Relaxed structures from a DFT study of C2H5 adsorbed on Al-terminated RuAl(100) precovered with 9.3 Al per nm²

They can include metastable forms and reference structures, such as a clean host or a free molecule. Learned potentials proposed many of the starting structures, and made any amorphous part.

A slab (Al58C2H5Ru36), relaxed in rev-vdW-DF2 with the first 48 atoms held:
101
Lattice="10.7907 0 0 -4.1503 9.9606 0 0 0 27.5" pbc="T T F"
Al 0 0 6
Al 4.15 0.83 6
Al 8.3 1.66 6
Al 1.66 2.49 6
Al 5.81 3.32 6
Al -0.83 4.15 6
Al 3.32 4.98 6
Al 7.471 5.81 6
Al 0.83 6.64 6
Al 4.98 7.471 6
Al -1.66 8.3 6
Al 2.49 9.131 6
Ru 2.075 0.415 7.496
Ru 6.225 1.245 7.496
Ru -0.415 2.075 7.496
Ru 3.735 2.905 7.496
Ru 7.886 3.735 7.496
Ru 1.245 4.565 7.496
Ru 5.395 5.395 7.496
Ru -1.245 6.225 7.496
Ru 2.905 7.056 7.496
Ru 7.055 7.886 7.496
Ru 0.415 8.716 7.496
Ru 4.565 9.546 7.496
Al 0 0 8.993
Al 4.15 0.83 8.993
Al 8.3 1.66 8.993
Al 1.66 2.49 8.993
Al 5.81 3.32 8.993
Al -0.83 4.15 8.993
Al 3.32 4.98 8.993
Al 7.471 5.81 8.993
Al 0.83 6.64 8.993
Al 4.98 7.471 8.993
Al -1.66 8.3 8.993
Al 2.49 9.131 8.993
Ru 2.075 0.415 10.489
Ru 6.225 1.245 10.489
Ru -0.415 2.075 10.489
Ru 3.735 2.905 10.489
Ru 7.886 3.735 10.489
Ru 1.245 4.565 10.489
Ru 5.395 5.395 10.489
Ru -1.245 6.225 10.489
Ru 2.905 7.056 10.489
Ru 7.055 7.886 10.489
Ru 0.415 8.716 10.489
Ru 4.565 9.546 10.489
Al 0.004 0.008 11.967
Al 4.15 0.822 11.966
Al 8.306 1.666 11.967
Al 1.647 2.485 11.975
Al 5.809 3.33 11.968
Al -0.829 4.136 11.975
Al 3.31 4.989 11.979
Al 7.463 5.807 11.966
Al 0.842 6.635 11.979
Al 4.97 7.477 11.975
Al -1.651 8.303 11.968
Al 2.501 9.123 11.975
Ru 2.063 0.412 13.526
Ru 6.247 1.247 13.501
Ru -0.419 2.069 13.522
Ru 3.707 2.901 13.496
Ru 7.887 3.723 13.526
Ru 1.231 4.544 13.547
Ru 5.378 5.427 13.531
Ru -1.239 6.198 13.496
Ru 7.049 7.906 13.501
Ru 0.451 8.711 13.53
Ru 4.578 9.565 13.497
Ru 2.905 7.056 13.568
Al 4.166 0.834 14.758
Al 5.778 3.331 14.752
Al 3.318 4.953 14.832
Al 7.468 5.826 14.758
Al 0.806 6.628 14.832
Al -1.637 8.275 14.752
Al 10.764 0.015 14.878
Al 8.324 1.642 14.878
Al 1.627 2.467 14.884
Al -0.839 4.11 14.884
Al 4.991 7.546 14.863
Al 2.555 9.17 14.863
Al 3.748 2.834 16.633
Al -1.316 6.21 16.633
Al 2.893 7.037 16.648
Al 2.176 0.316 16.67
Al 6.17 1.37 16.701
Al 7.755 3.791 16.67
Al 5.42 5.461 16.674
Al 7.192 7.883 16.701
Al 0.466 8.764 16.674
Al 1.352 4.727 16.817
H 0.686 2.119 18.644
H -0.79 3.1 18.645
C 1.054 4.274 18.754
C 0.227 3.029 19.066
H 2.066 4.194 19.192
H 0.589 5.176 19.193
H 0.122 2.871 20.152

A slab (Al58C2H5Ru36), relaxed in rev-vdW-DF2 with the first 48 atoms held:
101
Lattice="10.7907 0 0 -4.1503 9.9606 0 0 0 27.5" pbc="T T F"
Al 0 0 6
Al 4.15 0.83 6
Al 8.3 1.66 6
Al 1.66 2.49 6
Al 5.81 3.32 6
Al -0.83 4.15 6
Al 3.32 4.98 6
Al 7.471 5.81 6
Al 0.83 6.64 6
Al 4.98 7.471 6
Al -1.66 8.3 6
Al 2.49 9.131 6
Ru 2.075 0.415 7.496
Ru 6.225 1.245 7.496
Ru -0.415 2.075 7.496
Ru 3.735 2.905 7.496
Ru 7.886 3.735 7.496
Ru 1.245 4.565 7.496
Ru 5.395 5.395 7.496
Ru -1.245 6.225 7.496
Ru 2.905 7.056 7.496
Ru 7.055 7.886 7.496
Ru 0.415 8.716 7.496
Ru 4.565 9.546 7.496
Al 0 0 8.993
Al 4.15 0.83 8.993
Al 8.3 1.66 8.993
Al 1.66 2.49 8.993
Al 5.81 3.32 8.993
Al -0.83 4.15 8.993
Al 3.32 4.98 8.993
Al 7.471 5.81 8.993
Al 0.83 6.64 8.993
Al 4.98 7.471 8.993
Al -1.66 8.3 8.993
Al 2.49 9.131 8.993
Ru 2.075 0.415 10.489
Ru 6.225 1.245 10.489
Ru -0.415 2.075 10.489
Ru 3.735 2.905 10.489
Ru 7.886 3.735 10.489
Ru 1.245 4.565 10.489
Ru 5.395 5.395 10.489
Ru -1.245 6.225 10.489
Ru 2.905 7.056 10.489
Ru 7.055 7.886 10.489
Ru 0.415 8.716 10.489
Ru 4.565 9.546 10.489
Al 4.151 0.836 11.964
Al 8.298 1.653 11.968
Al 1.647 2.498 11.974
Al 5.802 3.318 11.967
Al -0.82 4.143 11.976
Al 3.307 4.989 11.979
Al 7.479 5.813 11.965
Al 0.844 6.632 11.981
Al 4.976 7.483 11.975
Al -1.658 8.292 11.966
Al 2.503 9.132 11.976
Al 6.633 9.957 11.967
Ru 2.053 0.415 13.499
Ru 6.237 1.248 13.521
Ru -0.429 2.057 13.499
Ru 3.699 2.907 13.524
Ru 7.891 3.716 13.506
Ru 5.392 5.42 13.494
Ru -1.225 6.195 13.53
Ru 7.055 7.9 13.516
Ru 0.439 8.72 13.495
Ru 4.568 9.553 13.524
Ru 1.244 4.565 13.571
Ru 2.922 7.077 13.564
Al 4.137 0.826 14.754
Al 5.785 3.34 14.752
Al 3.347 4.981 14.828
Al 7.476 5.803 14.755
Al 0.832 6.669 14.839
Al -1.634 8.29 14.75
Al 10.767 0.018 14.876
Al 8.324 1.646 14.879
Al 1.595 2.452 14.863
Al -0.841 4.077 14.867
Al 5 7.511 14.879
Al 2.517 9.158 14.884
Al 5.469 5.408 16.612
Al 0.39 8.786 16.633
Al 2.13 0.293 16.696
Al 6.128 1.329 16.684
Al 3.685 2.836 16.676
Al 7.743 3.744 16.701
Al 1.258 4.583 16.659
Al -1.268 6.168 16.678
Al 7.18 7.834 16.685
Al 2.835 6.863 16.801
H 3.69 8.426 18.635
C 3.128 7.477 18.694
H 2.122 7.73 19.074
H 4.845 6.252 19.286
C 3.817 6.477 19.621
H 3.273 5.52 19.669
H 3.896 6.864 20.65

A slab (Al58C2H5Ru36), relaxed in rev-vdW-DF2 with the first 48 atoms held:
101
Lattice="10.7907 0 0 -4.1503 9.9606 0 0 0 27.5" pbc="T T F"
Al 0 0 6
Al 4.15 0.83 6
Al 8.3 1.66 6
Al 1.66 2.49 6
Al 5.81 3.32 6
Al -0.83 4.15 6
Al 3.32 4.98 6
Al 7.471 5.81 6
Al 0.83 6.64 6
Al 4.98 7.471 6
Al -1.66 8.3 6
Al 2.49 9.131 6
Ru 2.075 0.415 7.496
Ru 6.225 1.245 7.496
Ru -0.415 2.075 7.496
Ru 3.735 2.905 7.496
Ru 7.886 3.735 7.496
Ru 1.245 4.565 7.496
Ru 5.395 5.395 7.496
Ru -1.245 6.225 7.496
Ru 2.905 7.056 7.496
Ru 7.055 7.886 7.496
Ru 0.415 8.716 7.496
Ru 4.565 9.546 7.496
Al 0 0 8.993
Al 4.15 0.83 8.993
Al 8.3 1.66 8.993
Al 1.66 2.49 8.993
Al 5.81 3.32 8.993
Al -0.83 4.15 8.993
Al 3.32 4.98 8.993
Al 7.471 5.81 8.993
Al 0.83 6.64 8.993
Al 4.98 7.471 8.993
Al -1.66 8.3 8.993
Al 2.49 9.131 8.993
Ru 2.075 0.415 10.489
Ru 6.225 1.245 10.489
Ru -0.415 2.075 10.489
Ru 3.735 2.905 10.489
Ru 7.886 3.735 10.489
Ru 1.245 4.565 10.489
Ru 5.395 5.395 10.489
Ru -1.245 6.225 10.489
Ru 2.905 7.056 10.489
Ru 7.055 7.886 10.489
Ru 0.415 8.716 10.489
Ru 4.565 9.546 10.489
Al 4.142 0.831 11.973
Al 8.311 1.664 11.965
Al 1.653 2.481 11.978
Al 5.797 3.333 11.973
Al -0.826 4.136 11.966
Al 3.319 4.985 11.978
Al 7.463 5.815 11.965
Al 0.84 6.638 11.968
Al 4.974 7.482 11.982
Al -1.661 8.302 11.973
Al 2.503 9.12 11.972
Al -4.144 9.959 11.98
Ru 6.249 1.246 13.476
Ru -0.427 2.061 13.51
Ru 3.71 2.888 13.54
Ru 7.884 3.727 13.503
Ru 1.242 4.55 13.517
Ru 5.386 5.424 13.527
Ru -1.245 6.192 13.494
Ru 2.912 7.075 13.549
Ru 7.044 7.898 13.533
Ru 0.442 8.722 13.507
Ru 4.563 9.572 13.526
Ru 2.076 0.414 13.553
Al 4.206 0.826 14.821
Al 5.796 3.324 14.778
Al 3.32 4.981 14.805
Al 7.474 5.803 14.784
Al 0.816 6.626 14.78
Al -1.633 8.263 14.755
Al 10.76 0.022 14.882
Al 8.309 1.668 14.906
Al 1.591 2.476 14.878
Al -0.825 4.098 14.853
Al 4.972 7.537 14.885
Al 2.522 9.177 14.893
Al 3.653 2.908 16.637
Al 7.803 3.795 16.63
Al 0.416 8.646 16.621
Al 2.183 0.299 16.663
Al 1.293 4.652 16.742
Al 5.39 5.454 16.685
Al -1.242 6.185 16.674
Al 2.826 7.018 16.702
Al 7.198 7.861 16.704
Al 6.114 1.516 16.902
H 3.811 9.396 18.475
H 8.648 1.052 18.721
C 6.459 0.997 18.808
C 7.839 0.375 19.041
H 5.655 0.319 19.143
H 6.348 1.933 19.385
H 8.006 0.139 20.105

A slab (Al58C2H5Ru36), relaxed in rev-vdW-DF2 with the first 48 atoms held:
101
Lattice="10.7907 0 0 -4.1503 9.9606 0 0 0 27.5" pbc="T T F"
Al 0 0 6
Al 4.15 0.83 6
Al 8.3 1.66 6
Al 1.66 2.49 6
Al 5.81 3.32 6
Al -0.83 4.15 6
Al 3.32 4.98 6
Al 7.471 5.81 6
Al 0.83 6.64 6
Al 4.98 7.471 6
Al -1.66 8.3 6
Al 2.49 9.131 6
Ru 2.075 0.415 7.496
Ru 6.225 1.245 7.496
Ru -0.415 2.075 7.496
Ru 3.735 2.905 7.496
Ru 7.886 3.735 7.496
Ru 1.245 4.565 7.496
Ru 5.395 5.395 7.496
Ru -1.245 6.225 7.496
Ru 2.905 7.056 7.496
Ru 7.055 7.886 7.496
Ru 0.415 8.716 7.496
Ru 4.565 9.546 7.496
Al 0 0 8.993
Al 4.15 0.83 8.993
Al 8.3 1.66 8.993
Al 1.66 2.49 8.993
Al 5.81 3.32 8.993
Al -0.83 4.15 8.993
Al 3.32 4.98 8.993
Al 7.471 5.81 8.993
Al 0.83 6.64 8.993
Al 4.98 7.471 8.993
Al -1.66 8.3 8.993
Al 2.49 9.131 8.993
Ru 2.075 0.415 10.489
Ru 6.225 1.245 10.489
Ru -0.415 2.075 10.489
Ru 3.735 2.905 10.489
Ru 7.886 3.735 10.489
Ru 1.245 4.565 10.489
Ru 5.395 5.395 10.489
Ru -1.245 6.225 10.489
Ru 2.905 7.056 10.489
Ru 7.055 7.886 10.489
Ru 0.415 8.716 10.489
Ru 4.565 9.546 10.489
Al 4.151 0.838 11.966
Al 8.297 1.652 11.967
Al 1.65 2.497 11.975
Al 5.801 3.318 11.968
Al -0.819 4.143 11.974
Al 3.308 4.986 11.979
Al 7.478 5.814 11.966
Al 0.84 6.631 11.979
Al 4.979 7.484 11.975
Al -1.659 8.291 11.968
Al 2.503 9.135 11.975
Al 6.635 9.954 11.967
Ru 2.054 0.413 13.501
Ru 6.238 1.248 13.525
Ru -0.428 2.055 13.497
Ru 3.7 2.909 13.531
Ru 7.892 3.715 13.5
Ru 5.389 5.423 13.496
Ru -1.228 6.194 13.53
Ru 2.919 7.077 13.548
Ru 7.054 7.898 13.526
Ru 0.443 8.72 13.496
Ru 4.569 9.552 13.521
Ru 1.245 4.565 13.568
Al 4.135 0.827 14.758
Al 5.788 3.346 14.752
Al 3.345 4.992 14.833
Al 7.473 5.794 14.758
Al 0.831 6.667 14.832
Al -1.628 8.289 14.752
Al 10.766 0.018 14.879
Al 8.327 1.645 14.878
Al 1.595 2.451 14.863
Al -0.841 4.075 14.863
Al 4.989 7.51 14.884
Al 2.523 9.155 14.884
Al 1.257 4.584 16.647
Al 5.466 5.41 16.633
Al 0.401 8.787 16.633
Al 2.13 0.29 16.702
Al 6.125 1.345 16.67
Al 3.684 2.857 16.674
Al 7.749 3.738 16.7
Al -1.272 6.158 16.674
Al 7.185 7.829 16.669
Al 2.794 6.896 16.814
H 4.945 8.522 18.637
H 3.468 9.502 18.632
C 3.101 7.348 18.75
C 3.928 8.594 19.057
H 3.567 6.447 19.188
H 2.09 7.429 19.191
H 4.032 8.756 20.143

A slab (Al58C2H5Ru36), relaxed in rev-vdW-DF2 with the first 48 atoms held:
101
Lattice="10.7907 0 0 -4.1503 9.9606 0 0 0 27.5" pbc="T T F"
Al 0 0 6
Al 4.15 0.83 6
Al 8.3 1.66 6
Al 1.66 2.49 6
Al 5.81 3.32 6
Al -0.83 4.15 6
Al 3.32 4.98 6
Al 7.471 5.81 6
Al 0.83 6.64 6
Al 4.98 7.471 6
Al -1.66 8.3 6
Al 2.49 9.131 6
Ru 2.075 0.415 7.496
Ru 6.225 1.245 7.496
Ru -0.415 2.075 7.496
Ru 3.735 2.905 7.496
Ru 7.886 3.735 7.496
Ru 1.245 4.565 7.496
Ru 5.395 5.395 7.496
Ru -1.245 6.225 7.496
Ru 2.905 7.056 7.496
Ru 7.055 7.886 7.496
Ru 0.415 8.716 7.496
Ru 4.565 9.546 7.496
Al 0 0 8.993
Al 4.15 0.83 8.993
Al 8.3 1.66 8.993
Al 1.66 2.49 8.993
Al 5.81 3.32 8.993
Al -0.83 4.15 8.993
Al 3.32 4.98 8.993
Al 7.471 5.81 8.993
Al 0.83 6.64 8.993
Al 4.98 7.471 8.993
Al -1.66 8.3 8.993
Al 2.49 9.131 8.993
Ru 2.075 0.415 10.489
Ru 6.225 1.245 10.489
Ru -0.415 2.075 10.489
Ru 3.735 2.905 10.489
Ru 7.886 3.735 10.489
Ru 1.245 4.565 10.489
Ru 5.395 5.395 10.489
Ru -1.245 6.225 10.489
Ru 2.905 7.056 10.489
Ru 7.055 7.886 10.489
Ru 0.415 8.716 10.489
Ru 4.565 9.546 10.489
Al 0.001 0.008 11.967
Al 4.151 0.821 11.965
Al 8.306 1.665 11.968
Al 1.647 2.489 11.975
Al 5.809 3.328 11.967
Al -0.826 4.138 11.976
Al 3.307 4.989 11.979
Al 7.465 5.808 11.964
Al 0.844 6.631 11.98
Al 4.968 7.479 11.974
Al -1.651 8.302 11.966
Al 2.501 9.124 11.976
Ru 2.062 0.41 13.516
Ru 6.245 1.247 13.505
Ru -0.421 2.069 13.524
Ru 3.711 2.899 13.494
Ru 7.887 3.724 13.521
Ru 5.38 5.428 13.524
Ru -1.24 6.201 13.495
Ru 7.047 7.906 13.499
Ru 0.451 8.709 13.529
Ru 4.577 9.566 13.499
Ru 1.232 4.542 13.564
Ru 2.905 7.056 13.572
Al 4.16 0.828 14.755
Al 5.782 3.336 14.752
Al 3.33 4.955 14.828
Al 7.469 5.824 14.755
Al 0.804 6.628 14.839
Al -1.64 8.28 14.751
Al 10.766 0.015 14.876
Al 8.323 1.644 14.879
Al 1.631 2.457 14.879
Al -0.844 4.115 14.884
Al 4.991 7.545 14.863
Al 2.553 9.169 14.866
Al 3.753 2.831 16.612
Al -1.32 6.22 16.634
Al 2.171 0.32 16.684
Al 6.163 1.373 16.701
Al 7.77 3.793 16.684
Al 5.44 5.468 16.675
Al 2.895 7.037 16.658
Al 7.19 7.882 16.696
Al 0.46 8.76 16.678
Al 1.394 4.707 16.801
H 0.305 3.297 18.636
C 0.946 4.194 18.694
H 0.307 5.013 19.072
H 2.761 3.121 19.291
C 2.137 3.97 19.624
H 2.792 4.854 19.675
H 1.811 3.74 20.652
